Relaxed structures from a DFT study of an O vacancy near the interface of amorphous Al2O3 on amorphous SiO2

They can include metastable forms and reference structures, such as a clean host or a free molecule. Learned potentials proposed many of the starting structures, and made any amorphous part.

A periodic cell (Al52O148Si35), relaxed in r2SCAN:
235
Lattice="11 0 0 0 11 0 0 0 24.3453" pbc="T T T"
Al 5.491 1.137 0.129
O 0.769 2.217 0.09
Al 2.533 2.567 0.191
O 2.872 6.285 0.265
Si 6.903 7.557 0.348
O 3.696 9.155 0.271
Si 8.675 5.285 0.423
O 4.427 2.474 0.503
Al 5.816 4.91 0.707
O 2.478 0.716 0.822
Al 10.384 2.982 0.768
Al 0.612 0.606 0.885
O 7.473 4.456 1.195
Al 9.725 7.817 1.212
O 9.665 1.456 1.278
O 5.873 6.658 1.276
O 7.971 8.396 1.292
Al 3.566 10.544 1.502
O 1.76 8.032 1.628
O 5.166 0.275 1.7
O 9.41 6.101 1.655
O 2.553 3.487 1.787
Al 2.331 6.382 2.027
Al 4.169 3.011 2.213
O 5.299 4.311 2.267
O 10.806 3.611 2.362
O 0.527 10.877 2.545
Al 8.518 1.298 2.573
O 10.442 8.536 2.588
Al 1.161 9.214 2.84
O 7.489 10.887 2.807
O 1.121 5.534 2.905
Al 7.353 9.148 2.91
O 7.064 2.333 3.014
Al 10.236 5.199 2.976
Al 7.056 4.193 3.06
Al 5.366 6.832 3.05
O 5.776 8.497 3.128
O 2.975 9.958 3.058
Al 5.912 0.911 3.245
Al 1.438 3.671 3.165
O 3.601 6.516 3.275
O 4.395 2.013 3.645
O 8.697 4.438 3.71
O 1.564 2.013 3.938
Al 0.256 0.874 3.972
O 9.541 1.383 4.016
O 6.36 5.691 4.027
O 8.362 8.419 4.126
O 10.139 6.292 4.337
Al 10.153 8.02 4.339
O 2.693 4.088 4.418
O 0.949 8.554 4.48
Al 3.824 10.287 4.582
O 5.511 10.861 4.65
Al 2.991 5.748 4.84
Al 3.104 2.348 4.976
O 10.815 3.339 5.426
Al 9.11 5.211 5.367
Al 9.36 2.386 5.46
O 0.201 10.888 5.481
O 2.957 0.522 5.552
O 3.526 8.819 5.554
O 4.383 5.696 5.85
Al 6.204 5.968 5.839
Al 7.857 8.241 5.836
Al 1.841 8.343 5.944
O 8.335 3.679 6.083
O 8.003 6.424 6.081
O 1.966 6.608 6.147
O 7.933 10.061 6.134
Al 6.456 0.059 6.2
O 6.075 7.749 6.214
O 9.825 8.38 6.195
Al 9.662 10.424 6.468
Al 1.579 0.155 6.573
O 6.538 1.702 6.566
O 3.497 2.959 6.673
O 10.29 5.494 6.736
O 9.46 1.238 6.775
Al 4.677 8.574 6.863
Al 10.965 3.94 7.036
O 6.077 4.62 7.086
Al 7.081 3.183 7.177
O 5.54 10.044 7.245
Al 4.308 4.542 7.287
O 1.667 9.518 7.331
Al 9.78 6.921 7.61
O 1.25 1.454 7.698
O 1.538 4.241 7.679
Al 1.809 5.958 7.873
Al 2.495 2.802 8.246
O 10.105 10.476 8.207
Al 10.49 1.313 8.348
O 10.119 3.116 8.386
O 3.517 5.868 8.352
O 0.425 6.989 8.461
O 8.726 8.125 8.517
O 3.957 8.761 8.504
O 8.695 5.691 8.764
O 7.343 3.285 8.976
O 4.223 3.589 8.969
Al 2.391 9.399 9
Al 5.678 9.618 8.979
Al 8.906 9.712 9.239
O 7.292 10.395 9.314
Al 8.966 4.045 9.357
Al 7.71 6.995 9.399
O 6.185 7.92 9.595
O 5.027 0.126 9.705
Al 5.799 3.647 9.833
O 1.883 2.737 9.932
O 2.397 10.874 9.956
Al 3.675 5.337 10.135
O 10.805 1.035 10.189
O 1.705 5.467 10.158
Al 0.636 6.901 10.236
O 1.855 8.231 10.293
O 5.574 5.288 10.39
Al 6.64 0.65 10.506
Al 1.554 1.249 10.815
O 8.263 1.234 10.922
O 9.785 4.152 10.9
O 9.482 9.873 10.853
O 5.882 2.405 11.105
O 7.737 6.74 11.132
O 3.959 6.882 11.098
Al 3.998 10.84 11.096
Si 9.619 0.421 11.216
Al 5.812 6.977 11.185
O 10.275 7.264 11.182
Al 1.46 3.966 11.261
Si 2.895 8 11.603
O 3.281 4.163 11.664
O 3.645 9.343 11.871
O 5.785 10.919 11.935
O 3.071 1.01 12.046
Si 9.009 7.077 12.142
O 0.912 2.37 12.198
O 7.577 3.977 12.211
Si 9.157 4.292 12.391
Si 6.416 2.965 12.59
O 0.874 4.96 12.602
O 10.148 0.63 12.73
O 1.958 7.389 12.746
O 5.95 7.812 12.72
O 9.226 5.757 13.047
O 8.526 8.248 13.141
Si 10.758 2.016 13.323
O 5.289 3.881 13.31
Si 3.683 4.045 13.257
O 9.704 3.205 13.422
Si 6.069 0.251 13.494
O 6.84 1.695 13.505
Si 1.623 5.997 13.547
Si 3.222 1.131 13.68
Si 7.014 8.411 13.757
O 3.089 2.714 13.992
O 3.062 5.336 14.017
O 6.851 10.01 14.124
O 4.63 0.524 14.177
O 2.109 0.227 14.405
O 0.68 6.436 14.758
O 0.143 1.761 14.864
O 6.891 7.637 15.171
Si 1.058 0.637 15.568
O 0.247 10.358 16.075
Si 0 6.498 16.199
O 9.829 5.385 16.387
O 10.373 7.968 16.474
O 1.845 1.288 16.797
Si 6.831 7.777 16.769
O 7.135 9.358 17.116
Si 10.716 9.354 17.224
O 1.168 6.242 17.272
O 5.395 7.291 17.325
O 7.775 6.643 17.424
O 8.076 1.15 17.512
O 1.815 3.72 17.727
Si 8.827 5.458 17.669
O 8.173 3.957 17.903
Si 7.944 10.53 17.927
O 3.23 8.375 17.992
O 9.45 9.992 17.971
Si 1.981 2.175 18.117
Si 1.881 5.231 18.286
O 3.422 5.718 18.352
Si 4.215 7.142 18.379
O 0.762 9.121 18.42
Si 8.057 2.452 18.545
O 3.447 1.899 18.761
O 9.717 6.056 18.893
Si 2.215 9.03 19.061
O 0.901 1.673 19.234
O 6.694 2.197 19.421
O 7.216 10.587 19.369
O 2.724 10.48 19.494
O 9.243 2.347 19.665
O 1.077 5.251 19.706
O 4.676 7.282 19.95
Si 3.458 0.825 19.978
Si 6.489 0.771 20.195
Si 10.6 5.729 20.206
O 2.242 8.038 20.349
O 4.936 0.46 20.389
Si 0.974 1.461 20.856
O 9.672 4.652 20.947
Si 9.601 3.079 21.082
Si 3.565 7.5 21.124
O 2.572 1.456 21.203
O 10.768 6.853 21.321
O 0.376 0.083 21.427
O 0.083 2.612 21.537
O 7.056 0.708 21.68
O 3.27 6.168 21.992
O 4.14 8.669 22.1
O 8.462 2.804 22.187
O 9.997 9.101 22.172
Si 10.897 7.822 22.585
Si 10.493 10.543 22.678
Si 7.954 1.402 22.805
O 1.452 8.144 22.885
O 9.24 0.481 23.003
Si 3.422 5.248 23.325
O 4.953 10.959 23.328
O 2.603 3.899 23.358
Si 4.787 9.394 23.359
O 4.997 5.044 23.588
O 6.146 8.578 23.743
O 7.774 6.392 23.938
O 10.321 7.349 24.023
O 0.258 10.359 24.09
O 7.109 1.613 24.154
O 9.683 4.25 24.154
Al 2.332 8.021 24.314

A periodic cell (Al104O295Si70, charge +2), relaxed in HSE06:
469
Lattice="11 11 0 -11 11 0 0 0 24.3453" pbc="T T T"
Al 5.365 11.984 0.028
Al 2.199 2.684 0.138
Al 2.499 13.915 0.061
O -7.362 9.375 0.186
Al -5.301 12.351 0.243
O 0.969 13.043 0.248
O 0.573 2.099 0.262
O 2.959 5.967 0.291
Si 6.848 7.263 0.341
O 3.803 8.881 0.292
O 2.935 17.477 0.281
Si -2.319 5.367 0.403
Si -4.107 7.615 0.38
O 4.13 13.22 0.385
Al -5.206 15.555 0.474
Si -2.35 16.073 0.51
O 2.275 10.731 0.733
Al 5.874 15.962 0.688
Al -0.5 13.844 0.846
Al -0.772 3.043 0.86
O -7.953 12.229 0.859
Al -0.064 0.589 0.991
Al 0.587 11.429 1.004
O -5.85 13.957 0.953
O -3.486 4.481 1.178
O 5.796 6.308 1.223
Al -1.232 7.852 1.208
Al -1.311 18.693 1.183
O -5.123 6.676 1.297
O 7.911 8.16 1.268
O -3.005 8.439 1.285
O -3.602 15.328 1.334
O -1.202 12.326 1.373
O 9.425 12.516 1.354
O 1.703 8.152 1.531
Al -7.337 10.676 1.451
Al 3.704 10.156 1.592
O -1.564 16.97 1.639
O 1.795 19.165 1.642
O 2.592 3.527 1.692
O -1.628 6.159 1.661
O 5.096 11.243 1.688
O 2.611 14.593 1.728
Al 2.302 6.476 1.792
O -5.776 11.504 1.792
Al 2.371 17.52 2.036
Al -7.137 13.386 2.058
Al 4.16 13.897 2.113
O 5.337 15.153 2.133
O -0.231 3.606 2.418
O -0.092 14.598 2.367
O -0.583 19.528 2.506
O -0.552 8.542 2.621
O -10.59 10.991 2.587
O 1.074 5.59 2.679
O 0.567 10.857 2.697
Al -2.382 12.24 2.669
Al 8.393 12.252 2.729
Al 7.332 9.046 2.834
O 7.417 10.804 2.78
O 1.179 16.576 2.833
Al 1.098 20.329 2.809
Al -0.77 5.249 2.939
Al 5.278 6.709 2.922
Al -3.608 9.159 2.924
Al 1.203 9.189 2.915
O -3.482 10.901 2.861
Al 1.474 3.782 3.05
Al -3.967 4.165 3.035
O 5.767 8.349 2.961
O -8.031 10.156 2.98
Al -0.643 16.205 2.973
Al -5.619 6.898 3.065
O -5.21 8.559 3.063
O -3.819 13.336 3.13
O 6.992 13.29 3.074
Al 1.533 14.71 3.14
O 3.53 6.496 3.183
O 3.038 9.845 3.181
Al -3.705 15.123 3.159
Al 5.829 11.862 3.253
O 3.624 17.58 3.292
Al -5.025 12.005 3.372
O 4.348 12.978 3.603
O -2.334 4.463 3.684
O -6.588 13.119 3.693
O -2.127 15.42 3.735
O 1.648 2.064 3.758
O -4.8 16.402 3.823
O 1.615 13.055 3.915
O -4.702 5.66 3.98
Al 0.25 1.067 4.091
O -2.638 8.378 4.127
O 8.363 8.391 4.07
Al 0.327 11.901 4.078
O 9.466 12.349 4.09
O -1.389 12.39 4.093
O -0.833 6.26 4.345
O -0.771 17.303 4.323
Al -0.844 19.026 4.305
O 2.534 4.175 4.439
Al -0.837 7.994 4.36
O 2.73 15.129 4.408
O 0.933 19.63 4.438
O 0.953 8.523 4.534
Al -7.21 10.396 4.561
Al 3.808 10.275 4.698
O 5.497 10.813 4.665
O -5.502 10.904 4.678
Al 2.95 5.814 4.804
Al 3.021 16.782 4.852
Al -7.949 13.45 4.965
Al 3.113 13.371 4.985
Al -1.93 5.194 5.339
Al -1.805 16.207 5.374
O -0.092 2.935 5.549
O -7.47 8.896 5.492
O -10.819 10.935 5.514
O -8.111 11.599 5.519
Al -1.59 13.374 5.547
O -0.131 14.311 5.506
Al -1.691 2.247 5.605
O 3.526 8.803 5.644
O 0.237 10.891 5.556
O 2.942 11.543 5.592
Al -4.83 16.902 5.74
O 4.37 5.684 5.771
Al -4.805 5.963 5.813
Al -3.118 8.228 5.845
Al 7.852 8.181 5.78
O -3.063 17.348 5.845
O 4.388 16.73 5.877
Al 1.853 19.392 5.901
Al 1.833 8.338 6.016
O -2.622 3.641 6.083
O -3.013 6.398 6.064
O -4.921 7.76 6.14
O 7.949 9.993 6.101
O -3.034 10.053 6.116
O -2.633 14.682 6.069
O 1.992 17.66 6.136
O 1.964 6.603 6.168
O 6.07 7.694 6.16
O -1.178 8.333 6.194
Al 6.495 11.01 6.201
Al -4.504 11.051 6.217
O -1.184 19.327 6.18
Al -1.317 10.415 6.509
Al 9.664 10.355 6.523
O -4.402 12.704 6.503
O 6.601 12.672 6.479
Al -9.432 11.176 6.596
O -7.52 13.985 6.649
O -0.708 5.38 6.677
Al 1.6 11.153 6.66
O 3.5 13.978 6.666
O -0.692 16.518 6.75
Al -6.309 8.605 6.803
O -1.534 12.218 6.838
Al 4.713 8.522 6.908
O 9.36 12.124 6.918
Al -0.023 3.829 7.035
O -4.938 15.588 6.996
O 6.086 15.58 7.014
Al -0.01 14.958 7.095
O -5.416 10.035 7.245
Al -3.904 14.187 7.151
Al 7.084 14.154 7.158
Al 4.303 4.536 7.251
O -9.303 9.528 7.308
O 5.595 9.995 7.256
Al 4.33 15.536 7.298
O 1.687 9.514 7.393
Al -1.214 6.82 7.603
O 1.528 4.205 7.687
O 1.267 12.472 7.741
O 1.568 15.271 7.702
Al -1.136 17.938 7.675
O 1.263 1.432 7.755
Al 1.813 5.91 7.885
Al 1.867 16.984 7.88
O 10.177 10.392 8.246
O -0.869 10.453 8.232
Al 2.51 2.796 8.264
O 3.535 5.847 8.316
Al 2.518 13.82 8.271
Al -0.495 1.255 8.406
O -0.886 3.058 8.401
O -7.024 8.743 8.444
Al -0.491 12.307 8.39
O -0.874 14.119 8.405
O 3.558 16.851 8.366
O 0.414 6.914 8.451
O -2.243 8.081 8.503
O 3.998 8.755 8.537
O 0.484 17.983 8.493
O -2.227 19.112 8.538
O -2.298 5.65 8.73
O -2.295 16.691 8.723
O -3.662 14.301 8.941
O -6.76 14.568 8.938
Al -8.571 9.395 8.988
Al 2.438 9.39 9.046
Al -5.292 9.569 8.975
Al 5.717 9.603 9.004
O 7.332 14.264 8.952
O 4.254 14.559 8.953
Al -2.058 9.662 9.257
Al 8.949 9.687 9.293
O -3.677 10.335 9.323
O 7.333 10.365 9.345
Al -2.035 4.005 9.352
Al -3.264 6.964 9.389
Al -2.043 15.05 9.354
Al -3.26 17.985 9.4
O -4.794 7.874 9.574
O 6.216 7.893 9.577
O -5.936 11.074 9.705
O 5.071 11.114 9.717
Al -5.198 14.622 9.828
O 1.918 2.721 9.949
Al 5.809 14.616 9.85
O -8.562 10.862 9.953
O 2.434 10.879 9.966
O 1.919 13.737 9.954
Al 3.698 5.326 10.118
O 1.744 5.446 10.128
O -0.163 0.999 10.223
Al 0.655 6.867 10.23
O -0.163 12.022 10.204
Al 3.704 16.335 10.156
O 1.755 16.461 10.186
O 1.87 8.2 10.289
Al 0.692 17.891 10.285
O 1.908 19.226 10.284
O -5.414 16.268 10.361
O 5.595 16.26 10.388
Al -4.329 11.6 10.509
Al 6.675 11.626 10.536
Al -9.41 12.232 10.831
Al 1.584 12.244 10.833
O -1.236 4.142 10.892
O -1.478 9.854 10.862
O 9.51 9.86 10.905
O -2.709 12.2 10.893
O 8.298 12.213 10.934
O -1.237 15.164 10.89
O -3.235 6.715 11.116
O 3.981 6.862 11.077
Al -6.971 10.823 11.1
Al 4.03 10.838 11.108
O -5.091 13.382 11.093
O 5.917 13.386 11.123
O -3.239 17.715 11.123
O 4.005 17.877 11.095
Al 5.833 6.95 11.17
Al -5.148 6.95 11.184
O -0.708 7.244 11.159
Si -1.353 11.402 11.22
O -0.707 18.25 11.174
Al 1.509 3.953 11.269
Si 9.649 11.407 11.259
Al 1.515 14.956 11.289
Si 2.922 7.976 11.596
Si 2.941 18.992 11.597
O 3.314 4.158 11.664
O 3.328 15.153 11.68
O 3.674 9.319 11.828
O -7.316 9.329 11.876
O -5.197 10.907 11.937
O 5.796 10.909 11.951
Si -1.965 7.06 12.129
O -7.913 11.977 12.054
O 3.083 11.98 12.071
Si -1.971 18.058 12.14
O 0.944 2.369 12.202
O -3.405 3.953 12.247
O 0.937 13.365 12.202
O -3.42 14.961 12.214
Si -1.829 4.281 12.394
Si -1.844 15.282 12.386
O 0.903 4.978 12.573
Si -4.572 13.941 12.587
Si 6.44 13.938 12.618
O 0.909 15.947 12.615
O -5.011 7.783 12.714
O 5.964 7.784 12.696
O -0.831 11.629 12.73
O 1.982 18.363 12.708
O 2.002 7.381 12.755
O 10.18 11.639 12.763
O -1.752 5.748 13.036
O -1.756 16.742 13.042
O -2.446 8.236 13.117
O -2.47 19.221 13.136
Si -0.2 2.026 13.338
Si 3.704 4.027 13.261
Si -0.223 13.014 13.32
O -5.694 14.856 13.307
O 5.318 14.854 13.336
Si 3.718 15.031 13.277
O -1.253 3.213 13.425
O -1.284 14.194 13.403
Si -4.912 11.23 13.497
Si 6.079 11.223 13.514
O -4.146 12.673 13.499
O 6.856 12.662 13.525
Si 1.665 16.99 13.547
Si 1.646 5.992 13.55
Si -3.951 8.391 13.746
Si 7.016 8.374 13.747
Si -7.755 12.107 13.688
Si 3.239 12.116 13.704
O 3.071 5.308 14.022
O -7.883 13.69 13.985
O 3.116 13.701 13.999
O 3.098 16.329 14.021
O -4.127 9.986 14.11
O 6.852 9.97 14.12
O -6.348 11.499 14.18
O 4.644 11.502 14.194
O -8.867 11.212 14.422
O 2.126 11.231 14.447
O 0.698 6.434 14.757
O 0.737 17.468 14.75
O 0.202 1.787 14.874
O 0.164 12.779 14.86
O 6.877 7.585 15.149
O -4.052 7.618 15.161
Si -9.913 11.641 15.578
Si 1.071 11.67 15.592
O 0.236 10.421 16.125
O 0.23 21.39 16.079
Si 0.016 6.519 16.197
Si 0.1 17.485 16.209
O -1.17 5.424 16.383
O -1.094 16.399 16.376
O -0.566 8.002 16.498
O -0.475 18.955 16.558
Si 6.852 7.741 16.746
Si -4.122 7.781 16.753
O -9.108 12.259 16.816
O 1.864 12.349 16.804
O 7.155 9.33 17.046
O -3.781 9.356 17.079
O 1.284 17.135 17.23
O 1.165 6.238 17.277
O 5.448 7.215 17.343
O -5.582 7.357 17.296
Si -0.239 9.383 17.265
Si -0.24 20.385 17.251
O -3.226 6.631 17.445
O -3.141 17.663 17.399
O -2.836 12.141 17.513
O 8.118 12.123 17.51
Si -2.127 16.446 17.626
O 1.703 3.69 17.721
Si -2.17 5.443 17.663
O -2.816 14.956 17.791
O -2.817 3.933 17.863
O -7.813 8.322 17.945
Si -3.013 10.524 17.922
Si 7.943 10.493 17.88
O 3.278 8.3 17.991
O 9.444 9.944 17.974
O 1.876 14.678 17.961
Si 1.961 2.166 18.125
O -1.512 9.971 18.053
Si 2.037 13.107 18.191
Si 1.868 5.2 18.263
O 3.424 5.631 18.273
Si 1.984 16.234 18.342
Si 4.239 7.042 18.362
Si -6.744 7.176 18.357
O 0.855 9.193 18.424
O 3.528 16.72 18.4
Si 8.094 13.437 18.523
Si -2.843 13.481 18.488
O 0.818 20.289 18.459
O 3.505 12.795 18.803
O -7.576 13.024 18.815
O -1.3 5.99 18.922
O -1.263 16.937 18.913
Si -8.707 9.118 19.018
Si 2.293 8.976 19.07
O 0.901 1.581 19.231
O -8.03 10.526 19.345
O 7.133 10.53 19.276
O -3.851 10.598 19.306
O 0.976 12.488 19.277
O -4.145 13.229 19.444
O 6.76 13.16 19.431
O -1.588 13.503 19.539
O -1.714 2.389 19.645
O 2.895 10.369 19.584
O 1.091 5.243 19.699
O 1.189 16.435 19.749
O 4.659 7.119 19.94
O -6.258 7.43 19.911
Si 3.542 11.756 20.045
Si -7.488 11.898 19.973
Si -0.376 5.712 20.212
Si 6.556 11.726 20.182
Si -4.445 11.813 20.184
Si -0.324 16.794 20.209
O 2.245 7.953 20.327
O 2.328 19.229 20.381
O 5.019 11.541 20.548
O -6.006 11.69 20.48
Si 0.956 1.385 20.844
Si 1.037 12.325 20.894
O -1.251 4.642 21.026
Si -1.261 14.105 21.011
Si -1.374 3.068 21.082
Si 3.546 7.368 21.107
Si -7.314 7.737 21.099
O -1.049 15.669 21.084
O -8.46 12.341 21.213
O -0.278 18.02 21.233
O -0.205 6.866 21.303
O 2.624 12.377 21.261
O 0.092 2.546 21.545
O -10.687 11.038 21.465
O 0.137 13.483 21.542
O 0.478 10.963 21.556
O -3.801 11.631 21.643
O 7.298 11.561 21.589
O 3.17 6.059 21.957
O 4.159 8.54 22.04
O -6.741 8.962 22.021
O -2.479 13.812 22.02
O 3.445 17.457 22.059
O -2.519 2.775 22.185
O -1.112 9.061 22.192
O -1.118 20.127 22.336
Si -0.122 7.808 22.58
Si -0.155 18.846 22.591
Si -0.551 10.465 22.694
Si 10.459 10.556 22.745
Si -2.944 12.445 22.714
Si 7.941 12.381 22.791
O 1.388 8.278 22.914
O 1.389 19.228 22.897
O -1.645 11.565 23.039
O 2.666 3.74 23.242
O 9.269 11.546 23.212
Si 3.423 5.174 23.294
O 5.049 10.681 23.321
O 2.455 15.225 23.293
Si 3.443 16.474 23.331
Si 4.816 9.116 23.357
Si -6.154 9.583 23.357
O -5.967 15.916 23.363
O -5.886 11.131 23.497
O 4.939 15.99 23.639
O 6.164 8.261 23.682
O -4.909 8.642 23.822
O -3.293 6.426 23.936
O -0.733 7.298 24
O 6.929 12.623 24.017
O -3.239 17.108 23.96
O -0.679 18.253 24.003
O -3.732 12.754 24.076
O -1.308 4.305 24.17
O 0.111 10.17 24.188
O 0.277 21.393 24.163
Al 1.888 9.093 24.337
O -1.382 14.991 24.26
Al 2.298 19.178 24.307
